Relaxed crystal structures

TiSi (P4/mmm), relaxed in r2SCAN:
{"group": "P4/mmm", "cell": {"a": 2.736, "c": 3.819}, "sites": [["Ti", "1a", 0, 0, 0], ["Si", "1d", 0.5, 0.5, 0.5]]}

ScGa (P4/mmm), relaxed in r2SCAN:
{"group": "P4/mmm", "cell": {"a": 3.082, "c": 3.913}, "sites": [["Sc", "1a", 0, 0, 0], ["Ga", "1d", 0.5, 0.5, 0.5]]}

ZrAl (P4/mmm), relaxed in r2SCAN:
{"group": "P4/mmm", "cell": {"a": 3.037, "c": 4.17}, "sites": [["Zr", "1a", 0, 0, 0], ["Al", "1d", 0.5, 0.5, 0.5]]}

RhSi (P4/mmm), relaxed in r2SCAN:
{"group": "P4/mmm", "cell": {"a": 2.798, "c": 3.276}, "sites": [["Rh", "1a", 0, 0, 0], ["Si", "1d", 0.5, 0.5, 0.5]]}

RhSn (Pm-3m), relaxed in r2SCAN:
{"group": "Pm-3m", "cell": {"a": 3.236}, "sites": [["Rh", "1a", 0, 0, 0], ["Sn", "1b", 0.5, 0.5, 0.5]]}

ScAl (P4/mmm), relaxed in r2SCAN:
{"group": "P4/mmm", "cell": {"a": 3.058, "c": 4.14}, "sites": [["Sc", "1a", 0, 0, 0], ["Al", "1d", 0.5, 0.5, 0.5]]}

ScGa (P4/mmm), relaxed in BEEF-vdW:
{"group": "P4/mmm", "cell": {"a": 3.182, "c": 3.757}, "sites": [["Sc", "1a", 0, 0, 0], ["Ga", "1d", 0.5, 0.5, 0.5]]}
